Relaxed structures: P4/nmm HfSiS(001) on Pmc21 AlInN2(100) [wurtzite (11-20)]

5 cells of HfSiS(001) on 2 of AlInN2(100), with [2-10] along [01-1]; the film is strained by +3.7% and −3.4% in the plane and +0.2% along its normal. The learned potential PET-MAD placed the film on the substrate, for up to three pairs of terminations. DFT then relaxed up to 6 Å on each side of the interface, with the rest of the substrate held and the rest of the film rigid, and the same atoms of each slab alone.

The interface (24 Al, 20 Hf, 24 In, 48 N, 20 S and 20 Si atoms), relaxed in r2SCAN+rVV10:
156
Lattice="5.3682 5.7621 0 -5.3682 5.7621 0 0 0 48" pbc="T T F"
N 1.823 2.096 6.545
N -0.86 3.668 6.544
N 1.823 7.858 6.545
N -0.86 9.431 6.544
Al 0.074 2.176 6.859
Al -2.609 3.588 6.859
Al 2.759 3.588 6.859
Al 0.074 7.938 6.859
In -0.026 4.79 8.131
In -2.71 6.738 8.13
In 2.658 6.738 8.13
In -0.026 10.552 8.131
N -0.536 1.093 8.252
N -3.219 4.671 8.252
N 2.15 4.671 8.252
N -0.536 6.856 8.252
N 1.902 2.084 9.84
N -0.781 3.679 9.839
N 1.902 7.846 9.84
N -0.781 9.441 9.839
Al 0.015 1.969 9.888
Al -2.668 3.794 9.888
Al 2.7 3.794 9.888
Al 0.015 7.731 9.888
N -0.499 1.093 11.501
N -3.183 4.669 11.501
In 0.004 4.748 11.501
N 2.185 4.669 11.501
In -2.68 6.776 11.501
In 2.688 6.776 11.501
N -0.499 6.855 11.501
In 0.004 10.511 11.501
Al 0.011 1.957 13.145
N 1.888 2.109 13.145
N -0.796 3.653 13.145
Al -2.673 3.805 13.145
Al 2.695 3.805 13.145
Al 0.011 7.719 13.145
N 1.888 7.871 13.145
N -0.796 9.415 13.145
N -0.499 1.093 14.789
N -3.183 4.669 14.789
In 0.004 4.748 14.789
N 2.185 4.669 14.789
In -2.68 6.776 14.789
In 2.688 6.776 14.789
N -0.499 6.855 14.789
In 0.004 10.511 14.789
Al 0.011 1.957 16.433
N 1.888 2.109 16.433
N -0.796 3.653 16.433
Al -2.673 3.805 16.433
Al 2.695 3.805 16.433
Al 0.011 7.719 16.433
N 1.888 7.871 16.433
N -0.796 9.415 16.433
N -0.499 1.093 18.077
N -3.183 4.669 18.077
In 0.004 4.748 18.077
N 2.185 4.669 18.077
In -2.68 6.776 18.077
In 2.688 6.776 18.077
N -0.499 6.855 18.077
In 0.004 10.511 18.077
Al 0.011 1.957 19.721
N 1.888 2.109 19.721
N -0.796 3.653 19.721
Al -2.673 3.805 19.721
Al 2.695 3.805 19.721
Al 0.011 7.719 19.721
N 1.888 7.871 19.721
N -0.796 9.415 19.721
N -0.517 1.094 21.333
N 2.171 4.671 21.33
N -0.505 6.845 21.34
N -3.192 4.665 21.361
In -0.009 4.733 21.383
In -2.685 6.776 21.375
In 2.666 6.776 21.374
In -0.011 10.518 21.372
Al -0.002 1.917 23.005
N 1.863 2.123 23.035
Al -2.687 3.802 23.027
Al 2.652 3.829 23
Al -0.039 7.709 23.005
N -0.834 9.411 23.03
N -0.815 3.616 23.058
N 1.853 7.875 23.055
N -0.504 0.939 24.514
N 2.033 4.774 24.485
N -0.643 6.868 24.544
N -3.174 4.66 24.623
In -0.041 4.868 24.597
In -2.721 6.716 24.618
In 2.788 6.716 24.568
In 0.106 10.463 24.601
S 0.39 8.917 27.241
S -1.783 1.933 27.292
S 2.596 4.239 27.346
S -0.613 5.303 27.31
S -3.833 6.629 27.283
Hf -2.808 4.239 28.235
Hf 0.44 3.088 28.301
Hf 4.711 5.407 28.293
Hf 1.499 6.531 28.307
Hf -1.706 7.742 28.29
Si -0.108 1.368 30.387
Si 2.047 2.515 30.431
Si -1.192 3.668 30.413
Si -4.397 4.831 30.409
Si 0.964 4.816 30.396
Si -2.251 5.971 30.372
Si 3.109 5.98 30.43
Si -0.109 7.128 30.417
Si 2.031 8.289 30.377
Si -1.177 9.44 30.391
Hf -1.719 1.943 32.549
Hf 2.576 4.248 32.549
Hf -0.645 5.401 32.549
Hf -3.866 6.553 32.549
Hf 0.429 8.858 32.549
S 0.428 3.096 33.44
S -2.792 4.248 33.44
S 4.723 5.401 33.44
S 1.502 6.553 33.44
S -1.719 7.706 33.44
S -1.719 1.944 35.376
S 2.575 4.249 35.376
S -0.646 5.401 35.376
S -3.867 6.553 35.376
S 0.428 8.858 35.376
Hf 0.428 3.096 36.267
Hf -2.792 4.249 36.267
Hf 4.723 5.401 36.267
Hf 1.502 6.553 36.267
Hf -1.719 7.706 36.267
Si -0.109 1.369 38.383
Si 2.038 2.522 38.406
Si -1.183 3.674 38.406
Si -4.404 4.826 38.406
Si 0.964 4.826 38.383
Si -2.257 5.978 38.383
Si 3.112 5.979 38.406
Si -0.109 7.131 38.406
Si 2.038 8.283 38.383
Si -1.183 9.435 38.383
Hf -1.719 1.945 40.514
Hf 2.576 4.25 40.514
Hf -0.645 5.402 40.514
Hf -3.866 6.555 40.514
Hf 0.429 8.86 40.514
S 0.428 3.098 41.492
S -2.793 4.251 41.492
S 4.722 5.403 41.492
S 1.501 6.556 41.492
S -1.72 7.708 41.492

The strained slab of P4/nmm HfSiS(001) alone (20 Hf, 20 S and 20 Si atoms), relaxed in r2SCAN+rVV10:
60
Lattice="5.3682 5.7621 0 -5.3682 5.7621 0 0 0 28" pbc="T T F"
S -1.708 1.937 6.875
S 2.587 4.241 6.875
S -0.634 5.394 6.875
S -3.855 6.546 6.875
S 0.439 8.851 6.875
Hf 0.44 3.089 7.875
Hf -2.781 4.241 7.875
Hf 4.734 5.394 7.875
Hf 1.513 6.546 7.875
Hf -1.708 7.699 7.875
Si -0.097 1.36 9.978
Si 2.05 2.513 10.014
Si -1.171 3.665 10.014
Si -4.392 4.817 10.014
Si 0.976 4.817 9.978
Si -2.244 5.97 9.978
Si 3.124 5.97 10.014
Si -0.097 7.122 10.014
Si 2.05 8.275 9.978
Si -1.171 9.427 9.978
Hf -1.708 1.936 12.142
Hf 2.587 4.241 12.142
Hf -0.634 5.393 12.142
Hf -3.855 6.546 12.142
Hf 0.44 8.851 12.142
S 0.439 3.088 13.032
S -2.781 4.241 13.032
S 4.734 5.393 13.032
S 1.513 6.546 13.032
S -1.708 7.698 13.032
S -1.708 1.936 14.968
S 2.586 4.241 14.968
S -0.635 5.394 14.968
S -3.856 6.546 14.968
S 0.439 8.851 14.968
Hf 0.439 3.089 15.859
Hf -2.781 4.241 15.859
Hf 4.734 5.394 15.859
Hf 1.513 6.546 15.859
Hf -1.708 7.699 15.859
Si -0.098 1.361 17.975
Si 2.049 2.514 17.998
Si -1.172 3.667 17.998
Si -4.393 4.819 17.998
Si 0.975 4.818 17.975
Si -2.246 5.971 17.975
Si 3.123 5.971 17.998
Si -0.098 7.124 17.998
Si 2.049 8.276 17.975
Si -1.172 9.428 17.975
Hf -1.708 1.938 20.106
Hf 2.587 4.242 20.106
Hf -0.634 5.395 20.106
Hf -3.855 6.547 20.106
Hf 0.44 8.852 20.106
S 0.439 3.091 21.084
S -2.782 4.243 21.084
S 4.733 5.396 21.084
S 1.512 6.548 21.084
S -1.709 7.7 21.084

The interface (24 Al, 20 Hf, 24 In, 48 N, 20 S and 20 Si atoms), relaxed in r2SCAN+rVV10:
156
Lattice="5.3682 5.7621 0 -5.3682 5.7621 0 0 0 48" pbc="T T F"
N -0.557 1.071 6.956
N -3.243 4.695 6.958
N 2.125 4.695 6.958
In 0.07 4.851 6.995
In -2.613 6.677 6.998
In 2.756 6.677 6.998
N -0.557 6.833 6.956
In 0.07 10.613 6.995
Al -0.011 1.952 8.517
N 1.869 2.113 8.501
N -0.814 3.653 8.501
Al -2.695 3.813 8.517
Al 2.674 3.813 8.517
Al -0.011 7.714 8.517
N 1.869 7.875 8.501
N -0.813 9.415 8.501
N -0.51 1.095 10.184
N -3.193 4.669 10.185
N 2.176 4.669 10.185
In -0.009 4.753 10.181
In -2.694 6.772 10.18
In 2.675 6.772 10.18
N -0.51 6.857 10.184
In -0.009 10.515 10.181
Al 0.011 1.957 11.816
N 1.888 2.109 11.816
N -0.796 3.653 11.816
Al -2.673 3.805 11.816
Al 2.695 3.805 11.816
Al 0.011 7.719 11.816
N 1.888 7.871 11.816
N -0.796 9.415 11.816
N -0.499 1.093 13.46
N -3.183 4.669 13.46
In 0.004 4.748 13.46
N 2.185 4.669 13.46
In -2.68 6.776 13.46
In 2.688 6.776 13.46
N -0.499 6.855 13.46
In 0.004 10.511 13.46
Al 0.011 1.957 15.104
N 1.888 2.109 15.104
N -0.796 3.653 15.104
Al -2.673 3.805 15.104
Al 2.695 3.805 15.104
Al 0.011 7.719 15.104
N 1.888 7.871 15.104
N -0.796 9.415 15.104
N -0.499 1.093 16.748
N -3.183 4.669 16.748
In 0.004 4.748 16.748
N 2.185 4.669 16.748
In -2.68 6.776 16.748
In 2.688 6.776 16.748
N -0.499 6.855 16.748
In 0.004 10.511 16.748
Al 0.011 1.957 18.392
N 1.888 2.109 18.392
N -0.796 3.653 18.392
Al -2.673 3.805 18.392
Al 2.695 3.805 18.392
Al 0.011 7.719 18.392
N 1.888 7.871 18.392
N -0.796 9.415 18.392
N -0.499 1.093 20.037
N -3.183 4.669 20.037
In 0.004 4.748 20.037
N 2.185 4.669 20.037
In -2.68 6.776 20.037
In 2.688 6.776 20.037
N -0.499 6.855 20.037
In 0.004 10.511 20.037
Al -2.655 3.794 21.645
Al 0.008 1.975 21.651
N 1.892 2.11 21.704
N -0.78 3.678 21.719
Al 2.678 3.818 21.665
Al 0.021 7.712 21.666
N 1.903 7.856 21.693
N -0.799 9.412 21.677
N -0.528 1.073 23.238
N -3.122 4.725 23.255
N 2.043 4.708 23.271
N -0.53 6.842 23.326
In 0.05 10.558 23.289
In -2.666 6.788 23.37
In 2.627 6.793 23.435
In -0.093 4.717 23.486
Al -2.586 3.739 24.748
Al 2.605 3.717 24.739
Al -0.122 8.05 24.713
Al 0.138 1.852 24.786
N 1.654 8.123 24.794
N -0.991 9.644 24.82
N -0.843 3.338 25.111
N -3.414 7.784 25.104
S 0.103 0.503 26.835
S 1.38 4.145 26.918
S -2.107 5.127 26.864
S 2.393 7.292 27.136
S -0.773 8.29 27.067
Hf -3.079 7.416 27.716
Hf -0.882 2.877 27.755
Hf 1.273 9.622 27.945
Hf 3.463 5.124 27.961
Hf 0.249 6.212 28.001
Si 0.735 2.209 29.97
Si 2.898 3.323 29.983
Si -2.469 3.353 30.033
Si -0.329 4.495 30.002
Si -3.57 5.674 29.967
Si -1.434 6.787 30.034
Si 3.976 6.831 30.012
Si 0.748 7.941 30.045
Si 1.844 5.636 30.096
Si -0.324 10.25 30.053
Hf 0.206 0.458 32.165
Hf 1.28 3.915 32.165
Hf -1.941 5.067 32.165
Hf 2.354 7.372 32.165
Hf -0.867 8.524 32.165
S -0.867 2.762 33.056
S 3.427 5.067 33.056
S 0.206 6.22 33.056
S -3.015 7.372 33.056
S 1.28 9.677 33.056
S 0.206 0.458 34.992
S 1.279 3.915 34.992
S -1.942 5.068 34.992
S 2.353 7.372 34.992
S -0.868 8.525 34.992
Hf -0.867 2.763 35.882
Hf 3.427 5.068 35.882
Hf 0.206 6.22 35.882
Hf -3.015 7.372 35.882
Hf 1.28 9.677 35.882
Si 0.742 2.188 38.022
Si -2.479 3.341 38.022
Si 2.889 3.34 37.998
Si -0.332 4.492 37.998
Si -3.553 5.645 37.998
Si 1.816 5.645 38.022
Si -1.405 6.798 38.022
Si 3.963 6.797 37.998
Si 0.742 7.95 37.998
Si -0.332 10.255 38.022
Hf 0.206 0.459 40.129
Hf 1.28 3.917 40.129
Hf -1.941 5.069 40.129
Hf 2.354 7.374 40.129
Hf -0.867 8.526 40.129
S -0.868 2.765 41.108
S 3.426 5.07 41.108
S 0.206 6.222 41.108
S -3.015 7.375 41.108
S 1.279 9.679 41.108
